Relaxed structures from a DFT study of the reaction In-O + H2O → In-OH + H-O of one molecule with one In-O bond in amorphous InGaZnO4

They can include metastable forms, forms that only their symmetry keeps from distorting, and reference structures, such as a clean host or a free molecule. Many lattices were held, and may come from another functional. Learned potentials proposed many of the starting structures, and made any amorphous part.

A cell of the film with the gas or its products, at a minimum along the reaction's path (15 Ga, 2 H, 15 In, 61 O and 15 Zn atoms), relaxed in r2SCAN+rVV10:
108
Lattice="10.7623 0.0658 0.0979 0.0632 10.8061 0.1781 0.0955 0.1814 10.9394" pbc="T T T"
In 1.439 4.696 0.135
In 9.989 1.92 0.25
O 2.835 10.655 0.346
O 7.605 8.383 0.403
O 3.527 2.436 0.485
O 8.586 0.395 0.726
O 6.325 2.427 0.862
In 3.803 6.71 0.939
O 0.093 8.889 1.014
Ga 4.11 0.799 1.082
O 10.788 6.278 1.063
Ga 9.28 5.097 1.274
O 10.565 3.619 1.39
O 5.765 5.834 1.548
O 5.64 10.593 1.558
O 2.762 4.886 1.735
O 0.182 0.871 1.896
Zn 7.134 7.379 1.968
In 1.679 10.03 1.981
O 2.921 8.2 2.25
Zn 3.369 3.057 2.465
O 8.104 3.892 2.474
Ga 6.775 2.61 2.621
O 8.727 6.414 2.629
O 3.199 0.989 2.697
Zn 10.456 7.54 2.679
In 9.162 10.731 2.903
H 4.737 8.172 3.076
O 7.651 9.214 3.213
Zn 5.258 5.368 3.335
O 5.533 7.63 3.285
In 10.791 2.61 3.395
O 5.186 3.252 3.389
Zn 6.156 10.427 3.446
Zn 1.901 5.163 3.517
O 7.342 1.153 3.609
O 1.893 3.236 3.918
Ga 8.399 5.108 3.934
O 0.878 6.7 4.078
Zn 2.592 7.864 4.117
O 10.052 9.057 4.064
O 3.618 5.734 4.218
H 5.868 7.851 4.242
O 1.719 9.918 4.215
Ga 3.17 0.156 4.327
O 9.956 0.989 4.486
O 9.919 4.241 4.497
O 4.707 9.898 4.515
O 6.744 5.072 4.791
Ga 8.255 8.661 4.898
Zn 5.585 3.477 5.306
O 8.855 6.882 5.327
Ga 0.128 10.132 5.316
Zn 8.11 1.162 5.517
O 6.477 8.061 5.549
Zn 2.372 2.804 5.796
Ga 10.675 6.87 5.756
O 3.43 7.953 5.839
O 3.221 1.077 5.853
Zn 3.865 5.879 6.037
Ga 4.977 9.048 6.201
O 8.693 9.974 6.183
Zn 9.881 3.993 6.395
O 6.559 2.31 6.511
In 7.145 6.3 6.534
O 4.069 3.551 6.562
O 0.528 8.291 6.582
O 8.996 2.303 6.868
O 6.019 10.445 6.895
O 0.886 3.087 7.014
O 0.578 10.751 7.021
O 10.643 5.686 7.147
In 4.824 1.321 7.2
O 5.279 6.017 7.386
O 8.185 4.827 7.622
O 2.595 5.751 7.577
In 2.434 7.806 7.707
Ga 7.619 3.073 8.014
In 10.475 1.539 8.098
Ga 1.221 4.584 8.085
O 4.312 8.764 8.096
In 7.643 9.808 8.055
O 7.514 7.644 8.315
Ga 10.819 9.362 8.274
In 4.34 4.402 8.505
O 3.702 0.979 8.843
In 9.243 6.077 9.018
O 6.099 3.326 9.117
In 5.562 7.375 9.082
O 9.457 10.4 9.051
O 1.656 9.094 9.197
O 2.516 3.754 9.357
O 8.74 2.409 9.501
O 10.205 7.875 9.46
O 10.845 4.81 9.638
Zn 3.5 9.898 9.622
O 6.612 10.741 9.687
O 0.808 1.532 9.77
Ga 2.608 1.925 9.97
O 4.853 5.702 10.105
O 2.342 6.807 10.41
Zn 7.238 1.482 10.451
Ga 0.809 7.801 10.665
O 4.838 8.53 10.732
O 8.248 5.4 10.759
Zn 9.273 9.641 10.918
In 6.359 4.524 10.998
Ga 6.258 9.656 11.14

A cell of the film with the gas or its products, at a minimum along the reaction's path (15 Ga, 2 H, 15 In, 61 O and 15 Zn atoms), relaxed in r2SCAN+rVV10:
108
Lattice="10.7623 0.0658 0.0979 0.0632 10.8061 0.1781 0.0955 0.1814 10.9394" pbc="T T T"
In 1.572 4.774 0.165
In 9.951 2.018 0.302
O 7.599 8.358 0.344
O 2.795 10.687 0.4
O 3.544 2.446 0.53
O 8.604 0.378 0.722
O 6.444 2.416 0.895
O 0.16 6.343 1.044
In 4.058 6.64 0.995
O 0.115 8.986 1.018
Ga 4.103 0.798 1.109
Ga 9.471 5.22 1.19
O 10.646 3.73 1.385
O 5.681 10.649 1.476
O 5.989 5.631 1.651
O 2.891 4.917 1.768
O 0.072 1.022 1.96
Zn 7.151 7.338 1.962
In 1.535 10.273 2.043
O 2.663 8.407 2.316
H 3.623 8.651 2.332
O 5.184 7.956 2.446
Zn 3.334 3.031 2.503
O 8.747 6.256 2.616
O 3.156 0.955 2.719
Ga 6.801 2.413 2.687
Zn 10.47 7.58 2.733
O 8.353 3.433 2.765
In 9.056 10.74 2.927
O 7.655 9.03 3.145
H 5.007 7.611 3.342
Zn 6.026 10.046 3.324
O 5.194 3.092 3.42
Zn 5.374 5.124 3.369
In 10.662 2.731 3.457
Zn 2.067 5.247 3.569
O 7.193 0.885 3.661
O 1.881 3.292 3.932
Ga 8.44 4.946 3.919
O 10.053 9.096 4.006
O 3.831 5.904 4.115
O 0.943 6.737 4.131
Zn 2.412 8.111 4.265
O 1.649 10.069 4.337
Ga 3.17 0.224 4.412
O 9.855 1.034 4.509
O 4.594 9.826 4.519
O 10.045 4.396 4.626
O 6.816 4.899 4.823
Ga 8.219 8.585 4.875
Zn 5.517 3.311 5.347
O 8.894 6.875 5.338
Zn 8.017 1.102 5.536
O 6.487 7.952 5.481
Ga 10.76 10.262 5.463
Zn 2.383 2.865 5.835
Ga 10.69 6.833 5.791
O 3.409 1.224 5.873
O 3.412 7.898 5.859
Zn 3.867 5.856 5.998
Ga 5.03 8.928 6.124
O 8.771 9.9 6.149
O 4.016 3.814 6.46
Zn 9.864 3.98 6.481
In 7.163 6.237 6.491
O 6.497 2.241 6.612
O 0.544 8.273 6.623
O 6.146 10.339 6.783
O 8.963 2.267 6.887
O 0.893 3.096 7.08
O 0.585 10.77 7.058
O 10.647 5.693 7.22
In 4.928 1.063 7.348
O 5.305 6.058 7.399
O 2.613 5.787 7.645
O 8.196 4.806 7.658
In 2.473 7.832 7.726
Ga 7.611 3.056 8.041
O 4.361 8.823 8.049
In 7.719 9.745 8.037
In 10.465 1.541 8.148
Ga 1.248 4.608 8.136
O 7.581 7.609 8.305
Ga 10.853 9.36 8.3
In 4.378 4.439 8.494
O 3.675 0.948 8.896
In 9.285 6.132 9.004
In 5.596 7.406 9.043
O 6.091 3.319 9.136
O 9.47 10.396 9.058
O 1.701 9.111 9.223
O 2.577 3.772 9.384
O 8.742 2.424 9.531
O 10.272 7.906 9.541
O 0.165 4.855 9.621
O 6.599 10.746 9.605
Zn 3.499 9.871 9.711
O 0.791 1.598 9.834
Ga 2.604 1.946 10.012
O 4.987 5.724 10.144
Zn 7.264 1.419 10.476
O 2.489 6.894 10.545
Ga 0.932 7.894 10.724
O 4.827 8.558 10.68
O 8.352 5.386 10.764
Zn 9.303 9.608 10.934
In 6.476 4.471 10.979
Ga 6.269 9.651 11.091

A cell of the film after the gas was taken out (15 Ga, 15 In, 60 O and 15 Zn atoms), relaxed in r2SCAN+rVV10:
105
Lattice="10.7623 0.0658 0.0979 0.0632 10.8061 0.1781 0.0955 0.1814 10.9394" pbc="T T T"
In 6.303 4.421 0.132
In 1.488 4.724 0.139
In 9.973 1.949 0.256
O 7.594 8.451 0.284
O 2.767 10.66 0.384
O 3.497 2.426 0.509
O 8.54 0.424 0.715
O 6.331 2.499 0.877
O 0.071 6.224 0.959
In 3.793 6.805 1.001
Ga 4.049 0.778 1.111
O 10.808 8.979 1.063
Ga 9.334 5.103 1.297
O 10.585 3.628 1.409
O 5.652 10.655 1.49
O 2.819 4.904 1.736
O 5.782 6.17 1.738
O 0.132 0.888 1.898
Zn 7.288 7.455 1.901
In 1.589 10.045 2.013
O 2.682 8.181 2.192
Zn 3.38 3.06 2.482
O 8.073 3.912 2.49
Ga 6.78 2.588 2.646
O 8.791 6.404 2.631
Zn 10.553 7.527 2.683
O 3.233 1.006 2.756
In 9.082 10.717 2.882
O 7.528 9.078 3.141
In 0.052 2.534 3.322
O 5.199 3.283 3.397
Zn 5.376 5.355 3.419
Zn 6.053 10.317 3.392
Zn 1.991 5.195 3.53
O 7.255 1.066 3.602
O 1.918 3.263 3.943
Ga 8.43 5.124 3.964
O 9.985 9.054 3.97
O 0.925 6.694 4.099
Zn 2.763 7.878 4.067
O 3.721 5.908 4.152
O 1.664 9.984 4.238
Ga 3.16 0.135 4.374
O 4.611 9.748 4.437
O 9.887 0.979 4.46
O 9.93 4.211 4.506
O 6.785 4.975 4.845
Ga 8.191 8.561 4.841
Zn 5.547 3.376 5.34
O 8.878 6.815 5.306
Ga 10.805 10.168 5.403
Zn 8.082 1.118 5.51
O 6.493 7.936 5.504
O 3.398 1.139 5.841
Zn 2.417 2.802 5.833
Ga 10.701 6.84 5.755
O 3.402 7.912 5.863
Zn 3.833 5.816 6.036
Ga 5.014 8.908 6.103
O 8.72 9.896 6.111
Zn 9.877 3.974 6.403
O 4.027 3.763 6.49
O 6.494 2.251 6.599
In 7.134 6.255 6.555
O 0.502 8.295 6.559
O 6.089 10.332 6.758
O 8.959 2.284 6.854
O 0.895 3.072 7.023
O 0.56 10.761 6.993
O 10.644 5.666 7.157
In 4.911 1.083 7.321
O 5.268 6.039 7.448
O 8.196 4.806 7.644
O 2.58 5.772 7.622
In 2.448 7.82 7.719
Ga 7.606 3.064 8.03
In 7.673 9.743 8.004
In 10.461 1.536 8.088
Ga 1.226 4.579 8.095
O 4.334 8.8 8.075
Ga 10.822 9.359 8.246
O 7.526 7.613 8.332
In 4.365 4.413 8.537
O 3.665 0.951 8.877
In 9.258 6.074 9.022
O 9.445 10.395 9.01
In 5.55 7.4 9.097
O 6.116 3.366 9.167
O 1.649 9.115 9.185
O 2.539 3.752 9.36
O 10.234 7.865 9.432
O 8.741 2.415 9.5
O 6.579 10.815 9.568
O 10.861 4.804 9.663
Zn 3.455 9.875 9.674
O 0.784 1.544 9.77
Ga 2.581 1.928 9.992
O 4.894 5.733 10.213
Zn 7.192 1.539 10.437
O 2.377 6.843 10.411
Ga 0.822 7.819 10.658
O 4.812 8.598 10.72
O 8.267 5.46 10.807
Zn 9.291 9.686 10.885
Ga 6.249 9.729 11.052

A cell of the film with the gas or its products, at a minimum along the reaction's path (15 Ga, 2 H, 15 In, 61 O and 15 Zn atoms), relaxed in r2SCAN+rVV10:
108
Lattice="11.1948 -0.2622 -0.1347 -0.2633 10.8024 -0.077 -0.1299 -0.0784 10.6733" pbc="T T T"
O 1.108 3.956 0.009
O -0.114 10.021 0.082
O 10.178 1.836 0.223
O 7.83 10.206 0.226
O 3.911 3.089 0.346
O 9.483 7.608 0.315
O 7.15 2.773 0.36
O 3.749 6.366 0.352
Ga 0.108 7.399 0.641
Ga 3.205 8.147 0.624
Zn 6.393 8.883 0.655
Ga 9.45 9.409 0.707
Zn 8.372 1.279 0.827
Zn 2.701 4.755 0.837
Ga 5.51 6.053 0.756
Zn 8.287 6.208 0.791
Zn 0.464 1.023 1.001
In 10.5 3.893 1.082
In 3.536 1.112 1.38
H 5.85 0.182 1.51
O 1.635 8.003 1.533
O 4.646 8.909 1.47
O 6.755 7.231 1.666
O 5.594 4.65 1.862
O 8.593 4.718 1.952
O -0.13 6.127 1.996
O 5.784 0.928 2.131
Ga 7.167 3.509 2.122
O 9.624 9.966 2.467
O 8.466 1.934 2.66
O 2.927 10.414 2.704
O 2.497 4.784 2.796
O 0.898 1.24 2.875
O 10.972 3.337 3.035
H 5.829 0.604 3.075
O 3.348 2.363 3.249
Zn 10.222 1.301 3.278
In 1.578 6.728 3.294
Ga 4.323 9.192 3.322
Ga 1.553 3.113 3.461
Ga 6.954 7.19 3.521
Zn 1.175 10.245 3.481
O 6.221 3.007 3.648
In 4.54 4.253 3.615
Zn 9.835 5.405 3.552
O 8.79 7.189 3.78
Ga 9.759 8.766 3.852
O 6.055 8.667 4.039
O 3.345 7.738 4.074
O 0.39 8.584 4.105
O 5.163 -0.062 4.452
O 6.05 5.92 4.517
Ga 3.784 1.095 4.557
In 7.853 2.315 4.693
O 8.866 4.323 4.918
O 0.484 5.9 4.917
O 9.915 1.613 5.226
O 2.274 0.124 5.309
O 1.302 3.087 5.342
O 3.656 4.814 5.419
Zn 10.528 3.449 5.484
O 9.445 9.617 5.451
In 4.284 6.87 5.807
Zn 0.452 7.642 5.931
In 6.1 9.769 5.884
O 7.627 0.629 5.952
O 4.065 2 6.125
In 7.356 5.272 6.052
O 6.704 3.229 6.323
In 1.722 4.864 6.45
Ga 2.531 9.715 6.532
Ga 9.541 0.468 6.698
O 4.204 8.925 6.7
In 2.042 1.771 6.832
O 10.01 7.001 6.753
O 7.125 8.075 6.769
Ga 8.933 8.443 6.804
O 2.347 6.766 6.898
In 4.692 3.77 7.064
O 5.387 5.797 7.26
O 1.001 9.019 7.323
Ga 6.976 1.756 7.485
O -0.144 4.297 7.506
O 0.24 1.239 7.912
O 6.268 0.088 8.005
O 2.941 0.181 8.026
O 8.773 1.803 7.987
O 2.698 3.534 7.969
O 8.017 5.519 7.971
O 9.1 9.858 8.013
In 10.071 5.665 8.339
Zn 6.475 6.902 8.458
Zn 1.836 7.503 8.547
O 5.907 2.927 8.682
In 10.475 2.573 8.929
Zn 7.404 9.879 8.896
In 4.359 9.955 8.86
In 0.831 10.383 9.018
Zn 7.48 4.122 9.384
O 5.939 8.554 9.42
O 0.4 6.825 9.602
Zn 2.293 2.792 9.697
O 2.707 8.842 9.669
O 9.438 4.276 9.861
O 6.645 5.745 10.14
Ga 5.351 2.299 10.32
O 4.846 0.531 10.494
O 1.899 1.047 10.519

A cell of the film with the gas or its products, at a minimum along the reaction's path (15 Ga, 2 H, 15 In, 61 O and 15 Zn atoms), relaxed in r2SCAN+rVV10:
108
Lattice="11.1948 -0.2622 -0.1347 -0.2633 10.8024 -0.077 -0.1299 -0.0784 10.6733" pbc="T T T"
O 1.041 3.981 -0.006
O 4.97 0.683 0.064
O -0.045 10.008 0.076
O 7.992 10.209 0.061
O 10.106 1.855 0.199
O 3.675 6.31 0.162
O 9.531 7.573 0.248
O 7.086 2.779 0.414
O 3.827 3.112 0.369
Ga 0.105 7.293 0.629
Ga 3.12 8.075 0.595
Ga 9.511 9.373 0.66
Zn 2.667 4.79 0.806
Zn 8.271 6.249 0.787
Zn 6.456 9.062 0.826
Zn 0.374 1.032 0.927
Zn 8.297 1.213 0.884
Ga 5.433 6.366 0.874
In 10.431 3.852 1.113
H 5.824 0.353 1.316
In 3.28 1.146 1.355
O 1.584 7.924 1.546
O 4.658 8.265 1.592
O 6.966 7.38 1.762
O 5.59 4.848 1.892
O 6.473 -0.022 1.997
O 8.574 4.768 1.981
O -0.166 6.072 2.028
Ga 7.127 3.615 2.103
O 9.626 9.959 2.436
O 3.007 10.211 2.42
O 8.527 1.995 2.643
O 1.02 1.179 2.764
O 2.504 4.744 2.787
H 6.116 0.106 2.925
O 11.014 3.243 3.02
Zn 10.272 1.261 3.239
O 3.396 2.304 3.242
In 1.546 6.677 3.305
Ga 4.289 9.046 3.302
Zn 1.323 10.18 3.42
O 6.135 2.843 3.486
Ga 1.594 3.081 3.45
In 4.561 4.263 3.599
Zn 9.805 5.438 3.589
Ga 6.995 7.14 3.59
O 8.816 7.214 3.932
Ga 9.788 8.797 3.855
O 0.406 8.606 4.111
O 3.202 7.75 4.157
O 5.231 -0.145 4.296
O 5.836 8.36 4.353
O 6.19 5.746 4.499
Ga 3.985 1.132 4.572
In 7.829 2.299 4.63
O 8.884 4.278 4.915
O 0.456 5.882 4.931
O 2.445 0.114 5.226
O 9.917 1.589 5.172
O 1.35 3.082 5.33
O 3.687 4.841 5.405
O 9.403 9.647 5.439
Zn 10.55 3.407 5.474
In 4.33 6.92 5.777
Zn 0.477 7.645 5.93
In 6.069 9.799 5.942
O 7.583 0.652 5.954
O 4.174 2.004 6.149
In 7.428 5.235 6.106
O 6.693 3.231 6.292
In 1.728 4.883 6.446
Ga 2.578 9.733 6.532
Ga 9.571 0.51 6.682
In 2.116 1.774 6.798
O 10.022 7.02 6.768
Ga 9.009 8.502 6.848
O 4.234 8.955 6.761
O 2.364 6.784 6.893
In 4.718 3.844 7.066
O 7.178 8.317 7.079
O 5.432 5.876 7.242
O 1.024 9.05 7.284
Ga 6.979 1.793 7.501
O -0.148 4.32 7.495
O 0.27 1.316 7.84
O 8.794 1.871 7.911
O 2.729 3.559 7.929
O 2.956 0.204 8.031
O 8.002 5.582 8.026
O 9.256 9.939 8.027
O 6.262 0.16 8.099
In 10.072 5.682 8.36
Zn 6.406 6.982 8.553
Zn 1.889 7.532 8.551
O 5.892 2.987 8.712
Zn 7.428 9.81 8.826
In 10.459 2.612 8.93
In 0.723 10.416 8.935
In 4.353 10.033 8.974
Zn 7.418 4.231 9.454
Zn 2.236 2.878 9.65
O 0.448 6.801 9.581
O 5.846 8.626 9.599
O 2.683 8.905 9.706
O 9.39 4.308 9.886
O 6.564 5.859 10.228
O 1.806 1.119 10.406
Ga 5.286 2.392 10.358

A cell of the film with the gas or its products, at a minimum along the reaction's path (15 Ga, 2 H, 15 In, 61 O and 15 Zn atoms), relaxed in r2SCAN+rVV10:
108
Lattice="11.1948 -0.2622 -0.1347 -0.2633 10.8024 -0.077 -0.1299 -0.0784 10.6733" pbc="T T T"
Ga 5.539 2.375 -0.08
O 1.116 3.943 0.019
O -0.105 10.016 0.079
O 7.842 10.204 0.236
O 10.18 1.84 0.254
O 3.877 3.1 0.34
O 9.498 7.608 0.333
H 5.383 0.113 0.435
O 7.286 2.848 0.371
O 3.767 6.367 0.41
Ga 3.228 8.158 0.635
Ga 0.129 7.405 0.651
Zn 6.432 8.885 0.714
Ga 9.466 9.408 0.716
Zn 2.696 4.756 0.85
Ga 5.525 6.027 0.78
Zn 8.301 6.205 0.788
Zn 8.38 1.266 0.861
Zn 0.456 1.016 0.991
In 10.532 3.91 1.094
O 4.658 8.989 1.432
In 3.422 1.192 1.486
O 1.649 8.038 1.532
O 6.754 7.209 1.684
O 5.543 1.312 1.763
O 5.631 4.604 1.872
O 8.649 4.768 2.006
O -0.077 6.13 1.999
Ga 7.263 3.547 2.163
O 9.654 9.973 2.474
H 5.783 1.74 2.622
O 8.459 1.93 2.694
O 2.922 10.417 2.728
O 2.511 4.795 2.816
O 0.928 1.264 2.855
O 10.967 3.342 3.054
Zn 10.245 1.322 3.292
In 1.615 6.761 3.297
Ga 4.38 9.253 3.299
O 3.336 2.398 3.354
Ga 1.55 3.151 3.509
Ga 6.984 7.173 3.538
Zn 1.173 10.255 3.489
O 6.235 2.962 3.649
In 4.555 4.259 3.636
Zn 9.887 5.389 3.605
O 8.818 7.174 3.792
Ga 9.768 8.762 3.857
O 3.408 7.739 4.043
O 6.113 8.68 4.003
O 0.403 8.587 4.117
O 5.139 -0.097 4.515
O 6.064 5.896 4.52
Ga 3.807 1.087 4.607
In 7.842 2.263 4.742
O 8.848 4.282 4.942
O 0.498 5.901 4.906
O 9.922 1.577 5.247
O 2.248 0.138 5.317
O 1.271 3.081 5.378
O 3.672 4.781 5.448
O 9.437 9.593 5.461
Zn 10.495 3.409 5.558
In 4.284 6.837 5.8
Zn 0.433 7.622 5.934
In 6.127 9.744 5.857
O 7.641 0.608 5.995
In 7.341 5.232 6.078
O 4.063 1.982 6.185
O 6.687 3.188 6.388
In 1.72 4.851 6.457
Ga 2.501 9.692 6.498
Ga 9.536 0.439 6.727
O 4.18 8.883 6.678
O 9.994 6.96 6.755
O 7.118 8.033 6.765
Ga 8.925 8.41 6.804
In 2.037 1.754 6.857
O 2.347 6.75 6.89
In 4.692 3.734 7.156
O 5.385 5.771 7.279
O 0.985 8.993 7.317
O -0.152 4.285 7.533
Ga 6.946 1.713 7.564
O 0.241 1.224 7.946
O 6.278 0.001 7.986
O 2.943 0.131 8.018
O 8.763 1.772 8.028
O 2.677 3.536 7.98
O 8.011 5.472 7.993
O 9.104 9.816 8.023
In 10.063 5.652 8.363
Zn 6.49 6.859 8.481
Zn 1.819 7.472 8.537
In 4.367 9.788 8.731
O 5.868 2.824 8.806
Zn 7.414 9.832 8.911
In 10.467 2.561 8.957
In 0.861 10.358 9.027
Zn 7.476 4.074 9.403
O 5.966 8.504 9.458
O 0.396 6.818 9.61
Zn 2.301 2.779 9.697
O 2.714 8.79 9.654
O 9.453 4.282 9.89
O 6.658 5.715 10.163
O 4.815 0.441 10.333
O 1.919 1.032 10.532

A cell of the film with the gas or its products, at a minimum along the reaction's path (15 Ga, 2 H, 15 In, 61 O and 15 Zn atoms), relaxed in r2SCAN+rVV10:
108
Lattice="11.1948 -0.2622 -0.1347 -0.2633 10.8024 -0.077 -0.1299 -0.0784 10.6733" pbc="T T T"
O 1.151 3.997 -0.018
O 5.092 0.639 0.089
O -0.124 10.084 0.138
O 10.192 1.897 0.167
O 7.172 2.779 0.332
O 3.904 3.107 0.33
O 3.788 6.391 0.294
O 7.881 10.22 0.287
O 9.562 7.681 0.602
Ga 3.233 8.156 0.639
Ga 5.564 6.098 0.681
Ga 0.172 7.43 0.706
Zn 8.413 1.302 0.77
Zn 2.738 4.788 0.819
Zn 8.299 6.248 0.763
Zn 6.34 9.096 0.766
Ga 9.495 9.494 0.888
Zn 0.471 1.11 0.97
In 10.554 3.932 1.056
In 3.466 1.137 1.381
O 6.772 7.295 1.609
O 1.683 8.049 1.589
O 4.634 8.866 1.569
O 5.647 4.682 1.788
O 8.626 4.75 1.911
O -0.054 6.113 2.014
Ga 7.216 3.546 2.092
O 8.482 1.933 2.6
O 9.598 10.029 2.641
O 0.94 1.235 2.838
O 2.541 4.795 2.78
O 2.973 10.489 2.761
O 10.995 3.309 2.99
O 3.37 2.369 3.227
Zn 10.248 1.296 3.276
In 1.608 6.73 3.316
O 6.156 2.825 3.446
Ga 1.574 3.119 3.446
Ga 4.322 9.201 3.381
Ga 6.943 7.151 3.465
Zn 1.185 10.243 3.502
In 4.576 4.23 3.559
Zn 9.869 5.407 3.555
O 8.769 7.176 3.758
Ga 9.725 8.754 3.987
O 3.259 7.803 4.144
O 0.366 8.602 4.122
O 5.895 8.42 4.236
O 6.094 5.766 4.363
O 5.231 -0.107 4.458
Ga 3.85 1.056 4.51
In 7.774 2.189 4.603
O 8.855 4.226 4.816
O 0.506 5.895 4.903
O 9.885 1.568 5.207
O 2.308 0.107 5.322
O 1.292 3.094 5.318
O 3.703 4.85 5.387
Zn 10.495 3.399 5.504
O 9.403 9.537 5.602
In 4.338 6.918 5.76
In 7.348 5.183 5.911
Zn 0.459 7.66 5.929
In 6.089 9.754 5.938
O 7.607 0.608 5.981
O 4.062 2.017 6.066
O 6.637 3.172 6.21
In 1.75 4.88 6.401
O 9.982 6.913 6.604
Ga 2.556 9.721 6.571
Ga 9.506 0.437 6.689
In 2.065 1.777 6.794
O 7.1 8.14 6.849
O 4.214 8.93 6.783
O 2.393 6.763 6.922
In 4.698 3.791 7.032
Ga 8.95 8.372 7.08
O 5.519 5.84 7.187
O 1.011 9.019 7.359
Ga 6.968 1.787 7.47
O -0.102 4.311 7.478
O 8.145 5.024 7.8
O 0.278 1.291 7.908
O 8.764 1.887 7.944
O 2.728 3.558 7.93
O 2.947 0.215 8.053
O 6.269 0.158 8.102
O 9.135 9.974 8.088
In 10.216 5.732 8.317
H 7.973 5.879 8.254
Zn 6.288 7.133 8.463
Zn 1.931 7.541 8.565
O 5.876 2.937 8.669
O 8.655 7.338 8.821
In 10.475 2.623 8.877
Zn 7.417 9.919 8.952
In 4.337 10.091 8.969
In 0.767 10.413 9.013
Zn 7.531 4.026 9.486
O 5.849 8.677 9.537
Zn 2.298 2.826 9.652
O 0.471 6.919 9.653
H 8.963 7.659 9.699
O 2.71 8.912 9.724
O 9.502 4.375 9.866
O 6.686 5.763 10.027
Ga 5.345 2.327 10.33
O 1.909 1.074 10.483

A cell of the film after the reaction (15 Ga, 2 H, 15 In, 61 O and 15 Zn atoms), relaxed in r2SCAN+rVV10:
108
Lattice="11.1948 -0.2622 -0.1347 -0.2633 10.8024 -0.077 -0.1299 -0.0784 10.6733" pbc="T T T"
O 1.136 3.966 0.01
O 5.078 0.611 0.065
O -0.143 10.098 0.102
O 10.173 1.891 0.176
O 7.15 2.774 0.342
O 3.912 3.098 0.346
O 3.762 6.379 0.288
O 7.872 10.222 0.291
O 9.549 7.674 0.577
Ga 3.208 8.147 0.631
Ga 5.539 6.097 0.677
Ga 0.151 7.394 0.706
Zn 6.333 9.074 0.749
Zn 8.394 1.301 0.788
Zn 2.723 4.779 0.836
Zn 8.294 6.231 0.754
Ga 9.492 9.487 0.864
Zn 0.466 1.104 0.962
In 10.533 3.923 1.086
In 3.47 1.134 1.385
O 4.611 8.875 1.527
O 6.768 7.281 1.568
O 1.661 8.041 1.581
O 5.631 4.709 1.819
O 8.607 4.748 1.927
O -0.056 6.104 2.036
Ga 7.188 3.556 2.091
O 8.468 1.938 2.612
O 9.636 10.033 2.613
O 0.933 1.254 2.831
O 2.528 4.806 2.795
O 2.971 10.488 2.756
O 10.976 3.322 3.027
O 3.356 2.381 3.234
Zn 10.236 1.294 3.273
In 1.628 6.757 3.336
Ga 6.96 7.201 3.428
Ga 4.367 9.226 3.357
O 6.139 2.851 3.457
Ga 1.563 3.129 3.461
Zn 1.177 10.256 3.49
In 4.559 4.257 3.579
Zn 9.857 5.419 3.56
O 8.789 7.177 3.724
O 6.122 8.692 3.979
Ga 9.733 8.757 3.956
O 3.361 7.786 4.138
O 0.382 8.599 4.114
O 6.023 5.916 4.399
O 5.139 -0.11 4.544
Ga 3.797 1.075 4.528
In 7.764 2.224 4.609
O 8.818 4.272 4.836
O 0.527 5.916 4.927
O 9.877 1.594 5.198
O 2.26 0.111 5.327
O 1.278 3.1 5.334
O 3.691 4.835 5.417
Zn 10.489 3.431 5.477
O 9.434 9.548 5.574
In 4.306 6.879 5.847
In 7.308 5.286 5.924
Zn 0.408 7.666 5.935
In 6.114 9.723 5.885
O 7.608 0.604 5.966
O 4.018 2.02 6.088
O 6.61 3.172 6.192
In 1.723 4.872 6.445
Ga 2.565 9.71 6.542
O 9.927 6.9 6.589
Ga 9.507 0.452 6.667
O 7.096 8.017 6.686
In 2.033 1.768 6.813
O 4.224 8.909 6.764
In 4.687 3.77 7.048
O 2.43 6.718 6.985
Ga 8.911 8.379 7.019
O 5.558 5.791 7.226
O 1.021 8.993 7.334
Ga 6.936 1.762 7.442
H 8.541 3.789 7.426
O -0.139 4.326 7.495
O 8.24 4.688 7.702
O 0.252 1.263 7.924
O 8.763 1.982 7.877
O 2.954 0.188 8.04
O 2.707 3.543 7.954
O 9.053 9.977 8.036
O 6.262 0.13 8.074
In 10.067 5.747 8.333
Zn 6.485 7.046 8.48
Zn 1.875 7.511 8.581
O 5.866 2.901 8.664
O 8.573 7.33 8.787
In 10.501 2.627 8.908
In 4.345 10.034 8.947
Zn 7.393 9.923 8.973
In 0.818 10.388 9.018
Zn 7.502 4.05 9.507
O 5.881 8.636 9.499
O 0.397 6.903 9.636
Zn 2.305 2.82 9.674
H 8.896 7.673 9.651
O 2.68 8.9 9.712
O 9.481 4.375 9.91
O 6.672 5.725 10.043
Ga 5.337 2.297 10.32
O 1.914 1.066 10.487
